Relaxed surfaces of IrTi15O32 (C2)

Miller indices refer to the conventional cell with roughly a = 12.0 Å, b = 9.6 Å, c = 10.8 Å, beta = 116.8°. A slab's termination, or an adsorbate's site, needn't be the most stable one. Unless it was free, the lattice is the bulk crystal's, which may come from another functional.

A (31-2) slab (3 Ir, 96 O and 45 Ti atoms, net moment 3 μB), relaxed in r2SCAN+U with the first 48 atoms held:
144
Lattice="10.8023 0 0 -5.1015 14.4893 0 0 0 24.1745" pbc="T T F"
O 7.308 1.547 9.735
O 3.979 3.355 9.721
O 0.641 5.16 9.734
O 8.118 6.974 9.722
O 4.737 8.74 9.67
O 1.422 10.6 9.722
O -1.905 12.401 9.731
O 5.52 14.147 9.732
Ti 1.502 6.773 10.441
Ti 2.3 12.22 10.445
Ti 0.72 1.353 10.465
Ti 8.189 3.167 10.465
Ti 4.856 4.946 10.458
Ti -1.807 8.595 10.454
Ti 5.658 10.402 10.451
Ti -1.029 14.016 10.467
O 2.578 0.759 10.603
O -0.772 2.584 10.611
O 6.704 4.413 10.624
O 3.344 6.164 10.587
O 0.048 8.033 10.604
O -3.3 9.822 10.598
O 4.145 11.632 10.6
O 0.819 13.455 10.608
O 4.953 1.155 11.18
O 1.597 2.957 11.165
O 9.083 4.782 11.186
O 5.788 6.617 11.206
O 2.392 8.459 11.208
O -0.944 10.219 11.194
O 6.517 11.997 11.194
O 3.178 13.833 11.194
Ti 6.801 0.589 11.34
Ti 3.452 2.367 11.317
Ti 0.115 4.208 11.345
Ti 7.612 6.043 11.346
Ir 4.245 7.824 11.336
Ti -2.422 11.451 11.331
Ti 5.012 13.234 11.334
Ti 0.915 9.672 11.357
O 0.201 0.39 12.051
O 7.683 2.215 12.074
O 4.338 3.994 12.076
O 0.991 5.841 12.071
O -2.315 7.643 12.074
O 5.144 9.481 12.084
O 1.78 11.281 12.076
O -1.534 13.07 12.073
O 0.528 1.038 6.058
O 8.009 2.893 6.225
O 4.688 4.681 6.221
O 1.361 6.476 6.218
O -1.973 8.306 6.23
O 5.493 10.132 6.232
O 2.173 11.947 6.231
O -1.142 13.731 6.221
O 3.254 2.022 6.822
O -0.082 3.835 6.828
O 7.396 5.668 6.846
O 0.718 9.286 6.844
O 4.863 12.924 6.819
O 6.627 0.241 6.872
O 4.052 7.467 6.857
O -2.619 11.108 6.872
Ti 4.698 0.684 7.031
Ti 1.323 2.441 6.966
Ti 8.809 4.3 7.022
Ti 5.481 6.102 7.031
Ti 2.125 7.917 7.018
Ti -1.198 9.735 7.029
Ti 6.263 11.528 7.025
Ti 2.936 13.366 7.022
O 5.598 2.404 7.63
O 2.261 4.177 7.602
O -1.049 6.015 7.622
O 6.414 7.825 7.613
O 3.062 9.639 7.606
O -0.247 11.448 7.627
O -3.526 13.321 7.647
Ir 0.043 0.052 7.696
O 8.969 0.678 7.655
Ti 7.479 1.854 7.695
Ti 4.121 3.638 7.659
Ti 0.798 5.436 7.663
Ti -2.536 7.264 7.683
Ti 4.908 9.046 7.704
Ti 1.595 10.89 7.693
Ti -1.722 12.714 7.678
O 0.93 1.698 8.557
O 8.369 3.509 8.569
O 5.043 5.293 8.562
O 1.69 7.111 8.552
O -1.629 8.929 8.564
O 5.814 10.724 8.573
O 2.505 12.556 8.564
O -0.841 14.362 8.568
O 6.655 0.253 13.225
O -0.083 3.907 13.222
O 7.425 5.69 13.25
O -2.611 11.114 13.231
O 4.862 12.917 13.238
O 3.319 2.138 13.253
O 4.047 7.452 13.28
O 0.714 9.321 13.251
Ti -0.009 0.107 14.082
Ti 7.502 1.931 14.105
Ti 4.202 3.75 14.056
Ti 0.842 5.56 14.1
Ti -2.495 7.344 14.127
Ti 1.648 10.947 14.126
Ti -1.669 12.729 14.088
O 9.355 1.344 14.165
O 6.055 3.174 14.154
O 2.696 4.998 14.165
O -0.647 6.792 14.165
O 6.818 8.588 14.171
Ti 4.962 9.127 14.21
O 3.491 10.39 14.17
O 0.154 12.188 14.186
O -3.233 13.954 14.222
Ir 2.784 1.15 14.817
O 0.888 1.739 14.84
Ti -0.509 3.102 14.763
Ti 6.971 4.893 14.787
Ti 3.614 6.658 14.794
Ti 0.285 8.507 14.788
Ti -3.046 10.308 14.779
Ti 4.427 12.117 14.786
Ti 1.115 13.935 14.759
O -0.789 14.37 14.83
O 2.512 12.557 14.949
O 8.386 3.517 14.962
O 5.067 5.329 14.973
O 1.689 7.142 14.964
O -1.633 8.948 14.969
O 5.839 10.752 14.995
O 3.631 2.704 15.516
O 6.941 0.884 15.566
O 0.286 4.51 15.559
O 7.757 6.321 15.586
O 4.403 8.123 15.615
O 1.086 9.926 15.586
O -2.237 11.716 15.567
O 5.151 13.574 15.566

A (31-2) slab (3 Ir, 96 O and 45 Ti atoms, net moment 3 μB), relaxed in r2SCAN+U with the first 48 atoms held:
144
Lattice="10.8023 0 0 -5.1015 14.4893 0 0 0 24.1745" pbc="T T F"
O 6.941 0.884 6.107
O 0.286 4.51 6.114
O 7.757 6.321 6.088
O 4.403 8.123 6.058
O 1.086 9.926 6.088
O -2.237 11.716 6.106
O 5.151 13.574 6.108
O 3.631 2.704 6.157
O 8.386 3.517 6.712
O 5.067 5.329 6.701
O 1.689 7.142 6.71
O -1.633 8.948 6.705
O 5.839 10.752 6.678
O 2.512 12.557 6.725
O 0.888 1.739 6.834
O -0.789 14.37 6.844
Ir 2.784 1.15 6.856
Ti -0.509 3.102 6.911
Ti 6.971 4.893 6.887
Ti 3.614 6.658 6.88
Ti 0.285 8.507 6.886
Ti -3.046 10.308 6.895
Ti 4.427 12.117 6.888
Ti 1.115 13.935 6.915
O 9.355 1.344 7.508
O 6.055 3.174 7.52
O 2.696 4.998 7.508
O -0.647 6.792 7.509
Ti -2.495 7.344 7.547
O 6.818 8.588 7.503
Ti 4.962 9.127 7.464
O 3.491 10.39 7.504
Ti 1.648 10.947 7.548
O 0.154 12.188 7.488
O -3.233 13.954 7.452
Ti -0.009 0.107 7.592
Ti 7.502 1.931 7.569
Ti 4.202 3.75 7.618
Ti 0.842 5.56 7.574
Ti -1.669 12.729 7.585
O 6.655 0.253 8.449
O 3.319 2.138 8.42
O 7.425 5.69 8.424
O 4.047 7.452 8.394
O 0.714 9.321 8.423
O -2.611 11.114 8.442
O 4.862 12.917 8.435
O -0.083 3.907 8.452
O 5.137 9.448 9.535
O 0.206 0.383 9.567
O 7.678 2.223 9.557
O 4.339 4.021 9.57
O 1.004 5.836 9.564
O -2.329 7.65 9.557
O 1.794 11.268 9.552
O -1.546 13.068 9.557
Ir 4.293 7.906 10.343
Ti 6.839 0.647 10.419
Ti 3.482 2.427 10.378
Ti 0.143 4.273 10.413
Ti 7.623 6.1 10.412
Ti 0.948 9.718 10.408
Ti -2.397 11.508 10.428
Ti 5.063 13.282 10.428
O 4.977 1.2 10.48
O 1.614 3.001 10.474
O -1.701 4.837 10.496
O 5.797 6.658 10.464
O 2.421 8.487 10.458
O -0.911 10.261 10.481
O -4.245 12.058 10.494
O 3.213 13.879 10.486
O 2.588 0.788 10.993
O -0.759 2.607 11.019
O 6.708 4.439 11.015
O 3.382 6.232 11.043
O 0.063 8.048 11.02
O -3.294 9.841 11.029
O 4.167 11.64 11.007
O 0.833 13.477 11.021
Ti 0.719 1.358 11.059
Ti 8.183 3.172 11.086
Ti 4.847 4.947 11.122
Ti 1.515 6.776 11.109
Ti -1.804 8.591 11.088
Ti 5.655 10.387 11.15
Ti 2.305 12.219 11.087
Ti -1.027 14.023 11.085
O 7.339 1.633 11.95
O 3.994 3.429 11.954
O 0.698 5.234 11.964
O 8.162 7.055 11.967
O 4.83 8.892 12.04
O 1.471 10.684 11.964
O -1.849 12.471 11.954
O 5.573 14.241 11.96
O 0.997 1.822 13.011
O 8.418 3.611 13.036
O -1.575 9.031 13.037
O 2.579 12.649 13.033
O -0.791 14.466 13.03
O 5.087 5.393 13.053
O 1.749 7.21 13.053
O 5.884 10.87 13.05
Ir 0.133 0.229 13.98
O 9.054 0.826 13.987
Ti 7.559 2.017 14.006
O 5.683 2.559 14.033
Ti 4.195 3.791 14.027
Ti 0.882 5.592 14.034
O -0.968 6.169 14.048
Ti -2.454 7.428 14.016
Ti 5.007 9.223 14.022
Ti 1.691 11.054 14.006
O -0.159 11.604 14.036
Ti -1.633 12.868 14.014
O -3.447 13.474 14.011
O 2.34 4.323 14.085
O 6.499 7.984 14.07
O 3.153 9.796 14.072
Ti 4.775 0.83 14.531
Ti 8.889 4.448 14.543
Ti 2.207 8.062 14.549
Ti -1.112 9.881 14.533
Ti 3.022 13.518 14.535
Ti 1.394 2.573 14.587
Ti 5.553 6.244 14.551
Ti 6.354 11.701 14.564
O 6.702 0.372 14.716
O 0.792 9.418 14.745
O -2.541 11.248 14.732
O 3.324 2.143 14.76
O -0.018 3.96 14.758
O 7.463 5.799 14.752
O 4.128 7.605 14.753
O 4.944 13.087 14.807
O 8.105 3.059 15.421
O 4.776 4.845 15.426
O 1.454 6.649 15.429
O -1.876 8.48 15.416
O 5.592 10.315 15.427
O 2.268 12.123 15.409
O -1.045 13.902 15.42
O 0.621 1.196 15.597

A (31-2) slab with CO added as an adsorbate (1 C, 3 Ir, 97 O and 45 Ti atoms, net moment 3 μB), relaxed in r2SCAN+U with the first 48 atoms held:
146
Lattice="10.8023 0 0 -5.1015 14.4893 0 0 0 24.1745" pbc="T T F"
O 6.941 0.884 6.107
O 0.286 4.51 6.114
O 7.757 6.321 6.088
O 4.403 8.123 6.058
O 1.086 9.926 6.088
O -2.237 11.716 6.106
O 5.151 13.574 6.108
O 3.631 2.704 6.157
O 8.386 3.517 6.712
O 5.067 5.329 6.701
O 1.689 7.142 6.71
O -1.633 8.948 6.705
O 5.839 10.752 6.678
O 2.512 12.557 6.725
O 0.888 1.739 6.834
O -0.789 14.37 6.844
Ir 2.784 1.15 6.856
Ti -0.509 3.102 6.911
Ti 6.971 4.893 6.887
Ti 3.614 6.658 6.88
Ti 0.285 8.507 6.886
Ti -3.046 10.308 6.895
Ti 4.427 12.117 6.888
Ti 1.115 13.935 6.915
O 9.355 1.344 7.508
O 6.055 3.174 7.52
O 2.696 4.998 7.508
O -0.647 6.792 7.509
Ti -2.495 7.344 7.547
O 6.818 8.588 7.503
Ti 4.962 9.127 7.464
O 3.491 10.39 7.504
Ti 1.648 10.947 7.548
O 0.154 12.188 7.488
O -3.233 13.954 7.452
Ti -0.009 0.107 7.592
Ti 7.502 1.931 7.569
Ti 4.202 3.75 7.618
Ti 0.842 5.56 7.574
Ti -1.669 12.729 7.585
O 6.655 0.253 8.449
O 3.319 2.138 8.42
O 7.425 5.69 8.424
O 4.047 7.452 8.394
O 0.714 9.321 8.423
O -2.611 11.114 8.442
O 4.862 12.917 8.435
O -0.083 3.907 8.452
O 0.207 0.382 9.564
O 7.678 2.222 9.557
O 4.339 4.02 9.57
O 1.002 5.834 9.564
O -2.332 7.649 9.557
O 5.139 9.452 9.551
O 1.797 11.265 9.551
O -1.549 13.069 9.552
Ir 4.296 7.909 10.342
Ti 6.838 0.646 10.418
Ti 3.48 2.427 10.378
Ti 0.14 4.272 10.414
Ti 7.62 6.099 10.413
Ti 0.95 9.712 10.406
Ti -2.399 11.503 10.424
Ti 5.061 13.277 10.426
O 4.976 1.2 10.477
O 1.612 3 10.473
O -1.703 4.835 10.497
O 5.796 6.654 10.466
O 2.421 8.483 10.458
O -0.912 10.256 10.477
O -4.242 12.062 10.503
O 3.21 13.876 10.481
O 2.586 0.787 10.991
O -0.76 2.606 11.021
O 6.707 4.437 11.016
O 3.38 6.227 11.042
O 0.064 8.044 11.018
O -3.291 9.843 11.04
O 4.168 11.643 11.022
O 0.83 13.475 11.013
Ti 0.716 1.357 11.054
Ti 8.18 3.171 11.087
Ti 4.844 4.948 11.121
Ti 1.518 6.772 11.108
Ti -1.802 8.588 11.088
Ti 2.303 12.217 11.084
Ti -1.027 14.024 11.076
Ti 5.661 10.397 11.194
O 7.337 1.629 11.95
O -1.841 12.468 11.947
O 3.989 3.427 11.954
O 0.696 5.23 11.965
O 8.16 7.051 11.967
O 4.829 8.885 12.043
O 1.473 10.677 11.961
O 5.561 14.245 11.955
O 0.995 1.814 13.012
O 8.412 3.608 13.038
O -1.565 9.016 13.035
O 2.554 12.652 13.028
O -0.789 14.463 13.022
O 5.084 5.387 13.052
O 1.747 7.202 13.053
O 5.886 10.862 13.087
Ir 0.121 0.219 13.966
O 9.044 0.825 13.992
Ti 7.546 2.017 14.007
O 5.672 2.55 14.028
Ti 4.19 3.785 14.024
Ti 0.88 5.584 14.034
Ti -2.456 7.423 14.017
Ti 5.011 9.227 14.02
Ti 1.691 11.046 14.001
O -0.158 11.597 14.027
Ti -1.645 12.853 13.985
O -3.454 13.467 13.979
O 2.333 4.31 14.087
O -0.969 6.159 14.052
O 6.498 7.979 14.074
O 3.154 9.79 14.07
Ti 4.76 0.817 14.531
Ti 8.884 4.443 14.545
Ti 2.213 8.053 14.547
Ti -1.103 9.872 14.526
Ti 3.001 13.519 14.527
Ti 1.386 2.561 14.591
Ti 5.549 6.239 14.55
Ti 6.354 11.705 14.649
O 6.688 0.372 14.726
O 0.797 9.412 14.747
O -2.532 11.232 14.711
O 3.317 2.135 14.765
O -0.023 3.948 14.765
O 7.461 5.795 14.755
O 4.127 7.597 14.752
O 4.914 13.082 14.775
O 8.092 3.056 15.424
O 4.771 4.838 15.425
O 1.455 6.64 15.428
O -1.877 8.477 15.415
O 2.266 12.116 15.407
O -1.074 13.887 15.41
O 5.577 10.295 15.455
O 0.634 1.162 15.596
C -3.951 12.659 16.871
O -3.762 13.083 17.891

A (31-2) slab with CO added as an adsorbate (1 C, 3 Ir, 97 O and 45 Ti atoms, net moment 3 μB), relaxed in r2SCAN+U with the first 48 atoms held:
146
Lattice="10.8023 0 0 -5.1015 14.4893 0 0 0 24.1745" pbc="T T F"
O 0.528 1.038 6.058
O 8.009 2.893 6.226
O 4.688 4.681 6.222
O 1.361 6.476 6.219
O -1.973 8.306 6.231
O 5.493 10.132 6.233
O 2.173 11.947 6.232
O -1.142 13.731 6.222
O 3.254 2.022 6.823
O -0.082 3.835 6.829
O 7.396 5.668 6.847
O 0.718 9.286 6.845
O 4.863 12.924 6.819
O 6.627 0.241 6.872
O 4.052 7.467 6.857
O -2.619 11.108 6.873
Ti 4.698 0.684 7.032
Ti 1.323 2.441 6.967
Ti 8.809 4.3 7.023
Ti 5.481 6.102 7.032
Ti 2.125 7.917 7.019
Ti -1.198 9.735 7.029
Ti 6.263 11.528 7.025
Ti 2.936 13.366 7.023
O 5.598 2.404 7.631
O 2.261 4.177 7.602
O -1.049 6.015 7.623
O 6.414 7.825 7.614
O 3.062 9.639 7.607
O -0.247 11.448 7.628
O -3.526 13.321 7.648
Ir 0.043 0.052 7.697
O 8.969 0.678 7.656
Ti 7.479 1.854 7.695
Ti 4.121 3.638 7.66
Ti 0.798 5.436 7.664
Ti -2.536 7.264 7.684
Ti 4.908 9.046 7.705
Ti 1.595 10.89 7.694
Ti -1.722 12.714 7.679
O 0.93 1.698 8.558
O 8.369 3.509 8.57
O 5.043 5.293 8.563
O 1.69 7.111 8.553
O -1.629 8.929 8.565
O 5.814 10.724 8.574
O 2.505 12.556 8.565
O -0.841 14.362 8.568
O 4.771 8.787 9.63
O 7.285 1.545 9.69
O 3.947 3.338 9.718
O 0.65 5.143 9.679
O 8.118 6.965 9.677
O 1.423 10.594 9.674
O -1.901 12.386 9.677
O 5.515 14.145 9.68
Ti 8.142 3.106 10.541
Ti 4.781 4.828 10.499
Ti 1.478 6.7 10.52
Ti -1.842 8.51 10.536
Ti 5.62 10.315 10.48
Ti 2.262 12.155 10.532
Ti -1.073 13.964 10.531
O 2.536 0.699 10.637
Ti 0.678 1.28 10.564
O -0.8 2.527 10.592
O 6.655 4.351 10.618
O 3.338 6.138 10.589
O 0.019 7.962 10.609
O -3.337 9.755 10.6
O 4.12 11.56 10.613
O 0.786 13.403 10.597
O 9.052 4.75 11.133
O -0.953 10.175 11.142
O 6.513 11.972 11.133
O 3.161 13.797 11.143
Ti 6.793 0.577 11.207
O 4.922 1.113 11.178
O 1.565 2.909 11.175
Ti 0.096 4.199 11.207
Ti 7.557 6.028 11.216
O 5.756 6.582 11.173
O 2.375 8.396 11.174
Ti 0.913 9.642 11.214
Ti -2.43 11.429 11.184
Ti 5.017 13.204 11.189
Ir 4.25 7.813 11.302
Ti 3.419 2.327 11.378
O 0.141 0.308 12.063
O 7.628 2.14 12.085
O 4.286 3.93 12.118
O 0.959 5.744 12.078
O -2.381 7.563 12.085
O 5.085 9.358 12.113
O 1.751 11.183 12.082
O -1.578 12.969 12.069
O 6.613 0.151 13.158
O -0.151 3.813 13.153
O 7.365 5.586 13.179
O 3.994 7.346 13.218
O 0.668 9.223 13.175
O -2.66 11.019 13.152
O 4.817 12.822 13.162
O 3.223 1.973 13.254
O 9.295 1.215 14.138
Ti 7.429 1.776 14.119
Ti 4.098 3.568 14.077
Ti 0.753 5.405 14.115
O -0.727 6.653 14.149
Ti 8.221 7.196 14.135
Ti 1.566 10.805 14.133
O 0.087 12.07 14.147
Ti -1.753 12.616 14.068
O -3.267 13.885 14.12
Ti 5.645 14.46 14.077
O 5.954 3.009 14.165
O 2.609 4.824 14.184
O 6.742 8.453 14.168
Ti 4.891 8.998 14.227
O 3.419 10.254 14.164
Ti -0.598 2.974 14.661
Ti 6.883 4.754 14.68
Ti 3.54 6.517 14.712
Ti 0.211 8.373 14.674
Ti -3.105 10.189 14.669
Ti 4.365 11.993 14.677
Ti 1.059 13.794 14.66
O 0.811 1.626 14.843
O -0.838 14.242 14.836
O 8.308 3.394 14.885
O 4.986 5.195 14.89
O 1.625 7.014 14.885
O -1.697 8.833 14.885
O 5.777 10.634 14.917
O 2.456 12.438 14.881
Ir 2.708 1.004 15.032
O 6.881 0.722 15.538
O 0.184 4.361 15.534
O 0.993 9.777 15.547
O -2.337 11.606 15.515
O 5.118 13.421 15.522
O 3.572 2.593 15.619
O 7.657 6.159 15.55
O 4.314 7.954 15.591
C 2.377 0.385 16.731
O 2.192 0.041 17.8

A (31-2) slab with H2O added as an adsorbate (2 H, 3 Ir, 97 O and 45 Ti atoms, net moment 3 μB), relaxed in r2SCAN+U with the first 48 atoms held:
147
Lattice="10.8023 0 0 -5.1015 14.4893 0 0 0 24.1745" pbc="T T F"
O 6.941 0.884 6.107
O 0.286 4.51 6.114
O 7.757 6.321 6.088
O 4.403 8.123 6.058
O 1.086 9.926 6.088
O -2.237 11.716 6.106
O 5.151 13.574 6.108
O 3.631 2.704 6.157
O 8.386 3.517 6.712
O 5.067 5.329 6.701
O 1.689 7.142 6.71
O -1.633 8.948 6.705
O 5.839 10.752 6.678
O 2.512 12.557 6.725
O 0.888 1.739 6.834
O -0.789 14.37 6.844
Ir 2.784 1.15 6.856
Ti -0.509 3.102 6.911
Ti 6.971 4.893 6.887
Ti 3.614 6.658 6.88
Ti 0.285 8.507 6.886
Ti -3.046 10.308 6.895
Ti 4.427 12.117 6.888
Ti 1.115 13.935 6.915
O 9.355 1.344 7.508
O 6.055 3.174 7.52
O 2.696 4.998 7.508
O -0.647 6.792 7.509
Ti -2.495 7.344 7.547
O 6.818 8.588 7.503
Ti 4.962 9.127 7.464
O 3.491 10.39 7.504
Ti 1.648 10.947 7.548
O 0.154 12.188 7.488
O -3.233 13.954 7.452
Ti -0.009 0.107 7.592
Ti 7.502 1.931 7.569
Ti 4.202 3.75 7.618
Ti 0.842 5.56 7.574
Ti -1.669 12.729 7.585
O 6.655 0.253 8.449
O 3.319 2.138 8.42
O 7.425 5.69 8.424
O 4.047 7.452 8.394
O 0.714 9.321 8.423
O -2.611 11.114 8.442
O 4.862 12.917 8.435
O -0.083 3.907 8.452
O -1.554 13.073 9.545
O 0.211 0.382 9.557
O 7.676 2.221 9.56
O 4.339 4.019 9.571
O 0.999 5.835 9.566
O -2.334 7.649 9.561
O 5.14 9.456 9.569
O 1.8 11.26 9.55
Ir 4.296 7.911 10.343
Ti 6.84 0.643 10.416
Ti 3.479 2.426 10.379
Ti 0.136 4.274 10.415
Ti 7.619 6.1 10.415
Ti 0.948 9.707 10.404
Ti -2.4 11.494 10.413
Ti 5.057 13.269 10.416
O 4.977 1.2 10.474
O 1.61 3 10.469
O 9.096 4.833 10.499
O 5.796 6.654 10.47
O 2.418 8.48 10.462
O -0.915 10.247 10.467
O -4.24 12.068 10.512
O 3.206 13.869 10.471
O 2.585 0.787 10.996
Ti 0.716 1.36 11.042
O -0.763 2.607 11.017
O 6.706 4.435 11.02
O 3.378 6.225 11.042
O 0.063 8.042 11.028
O -3.29 9.845 11.047
O 4.17 11.648 11.037
O 0.83 13.471 11
Ti 8.177 3.17 11.09
Ti 4.842 4.949 11.121
Ti 1.519 6.768 11.111
Ti -1.802 8.585 11.094
Ti 2.3 12.214 11.084
Ti -1.023 14.025 11.067
Ti 5.67 10.409 11.239
O -1.814 12.449 11.928
O 5.531 14.264 11.938
O 7.339 1.621 11.954
O 3.985 3.424 11.954
O 0.691 5.224 11.967
O 8.159 7.047 11.972
O 4.83 8.886 12.05
O 1.469 10.671 11.96
O 0.977 1.816 13.01
O 8.406 3.597 13.045
O -1.579 9.018 13.042
O 2.528 12.653 13.025
O -0.78 14.453 13.012
O 5.074 5.381 13.053
O 1.744 7.186 13.059
O 5.89 10.856 13.124
O -3.454 13.475 13.845
Ir 0.098 0.204 13.926
Ti -1.697 12.844 13.938
O 9.033 0.822 14.021
Ti 7.524 2.012 14.011
O 5.656 2.537 14.028
Ti 4.181 3.772 14.022
Ti 0.871 5.572 14.04
Ti -2.467 7.419 14.024
Ti 5.009 9.24 14.022
Ti 1.666 11.036 13.995
O -0.171 11.582 14.021
O 2.312 4.277 14.085
O -0.974 6.141 14.062
O 6.492 7.977 14.087
O 3.149 9.782 14.075
Ti 4.74 0.79 14.533
Ti 2.213 8.043 14.549
Ti -1.111 9.871 14.534
Ti 2.979 13.506 14.53
Ti 1.376 2.541 14.594
Ti 8.874 4.433 14.552
Ti 5.536 6.235 14.551
O 6.669 0.363 14.735
O 0.788 9.4 14.747
O -2.541 11.239 14.741
Ti 6.343 11.712 14.744
O 4.891 13.073 14.74
O 3.308 2.123 14.766
O -0.032 3.919 14.785
O 7.451 5.786 14.754
O 4.121 7.59 14.752
O 8.07 3.05 15.428
O 4.757 4.829 15.421
O 1.455 6.624 15.429
O -1.88 8.466 15.42
O 2.248 12.104 15.405
O -1.14 13.874 15.4
O 5.565 10.294 15.487
O 0.717 1.047 15.587
H -4.148 13.829 16.43
O -3.9 12.887 16.545
H -2.938 12.915 16.652

A (31-2) slab with H2O added as an adsorbate (2 H, 3 Ir, 97 O and 45 Ti atoms, net moment 3 μB), relaxed in r2SCAN+U with the first 48 atoms held:
147
Lattice="10.8023 0 0 -5.1015 14.4893 0 0 0 24.1745" pbc="T T F"
O 6.941 0.884 6.107
O 0.286 4.51 6.114
O 7.757 6.321 6.088
O 4.403 8.123 6.058
O 1.086 9.926 6.088
O -2.237 11.716 6.106
O 5.151 13.574 6.108
O 3.631 2.704 6.157
O 8.386 3.517 6.712
O 5.067 5.329 6.701
O 1.689 7.142 6.71
O -1.633 8.948 6.705
O 5.839 10.752 6.678
O 2.512 12.557 6.725
O 0.888 1.739 6.834
O -0.789 14.37 6.844
Ir 2.784 1.15 6.856
Ti -0.509 3.102 6.911
Ti 6.971 4.893 6.887
Ti 3.614 6.658 6.88
Ti 0.285 8.507 6.886
Ti -3.046 10.308 6.895
Ti 4.427 12.117 6.888
Ti 1.115 13.935 6.915
O 9.355 1.344 7.508
O 6.055 3.174 7.52
O 2.696 4.998 7.508
O -0.647 6.792 7.509
Ti -2.495 7.344 7.547
O 6.818 8.588 7.503
Ti 4.962 9.127 7.464
O 3.491 10.39 7.504
Ti 1.648 10.947 7.548
O 0.154 12.188 7.488
O -3.233 13.954 7.452
Ti -0.009 0.107 7.592
Ti 7.502 1.931 7.569
Ti 4.202 3.75 7.618
Ti 0.842 5.56 7.574
Ti -1.669 12.729 7.585
O 6.655 0.253 8.449
O 3.319 2.138 8.42
O 7.425 5.69 8.424
O 4.047 7.452 8.394
O 0.714 9.321 8.423
O -2.611 11.114 8.442
O 4.862 12.917 8.435
O -0.083 3.907 8.452
O 7.682 2.22 9.547
O 5.132 9.449 9.536
O 0.201 0.384 9.559
O 4.336 4.02 9.569
O 1.003 5.834 9.564
O -2.328 7.648 9.557
O 1.802 11.276 9.579
O -1.542 13.064 9.56
Ir 4.288 7.906 10.343
Ti 6.834 0.635 10.407
Ti 3.483 2.422 10.376
Ti 0.141 4.272 10.413
Ti 7.617 6.104 10.411
Ti 0.965 9.746 10.405
Ti -2.392 11.501 10.429
Ti 5.061 13.266 10.42
O 4.971 1.189 10.469
O 1.611 2.998 10.467
O 9.097 4.836 10.487
O 5.793 6.659 10.465
O 2.418 8.488 10.461
O -0.904 10.262 10.488
O 6.555 12.043 10.481
O 3.217 13.884 10.51
O 2.587 0.786 10.993
Ti 0.717 1.359 11.044
O -0.763 2.605 11.022
O 6.702 4.442 11.002
O 3.379 6.232 11.045
O 0.064 8.046 11.017
O -3.287 9.833 11.024
O 4.172 11.644 11.038
O 0.835 13.478 11.044
Ti 8.176 3.182 11.068
Ti 4.838 4.948 11.121
Ti 1.505 6.782 11.108
Ti -1.791 8.583 11.09
Ti -1.032 14.02 11.09
Ti 5.665 10.377 11.15
Ti 2.316 12.232 11.171
O 7.301 1.651 11.927
O 3.984 3.423 11.95
O 5.615 14.219 11.942
O 0.689 5.23 11.962
O 8.163 7.047 11.967
O 4.823 8.884 12.041
O 1.479 10.679 11.989
O -1.856 12.467 11.959
O 0.991 1.808 13.009
O 8.394 3.617 13.021
O -1.571 9.011 13.041
O 5.914 10.831 13.046
O -0.803 14.46 13.037
O 5.08 5.372 13.056
O 1.738 7.198 13.053
O 2.572 12.652 13.109
O 9.051 0.821 13.838
Ir 0.124 0.193 13.932
Ti 7.566 1.961 13.933
O 5.657 2.545 14.022
Ti 4.184 3.768 14.024
Ti 0.868 5.572 14.031
Ti -2.457 7.405 14.02
Ti 5.003 9.201 14.02
Ti 1.712 11.068 14.017
O -0.148 11.592 14.047
Ti -1.618 12.853 14.023
O -3.443 13.462 14.041
O 2.308 4.28 14.076
O -0.983 6.136 14.052
O 6.495 7.954 14.072
O 3.154 9.786 14.087
Ti 4.764 0.828 14.535
Ti 8.864 4.411 14.546
Ti 2.197 8.048 14.55
Ti -1.097 9.857 14.536
Ti 1.369 2.55 14.592
Ti 5.543 6.222 14.555
Ti 6.376 11.665 14.557
O 6.692 0.378 14.73
O -2.524 11.231 14.738
O 4.963 13.037 14.745
Ti 3.041 13.522 14.71
O 3.294 2.12 14.784
O -0.034 3.937 14.766
O 7.453 5.769 14.77
O 4.122 7.587 14.751
O 0.794 9.401 14.753
O 8.128 2.973 15.403
O 4.75 4.825 15.426
O 1.449 6.624 15.424
O -1.876 8.458 15.416
O 5.598 10.292 15.425
O -1.037 13.885 15.429
O 2.264 12.097 15.473
O 0.484 1.178 15.587
H 9.722 0.413 16.448
O 8.794 0.109 16.55
H 8.298 0.932 16.667
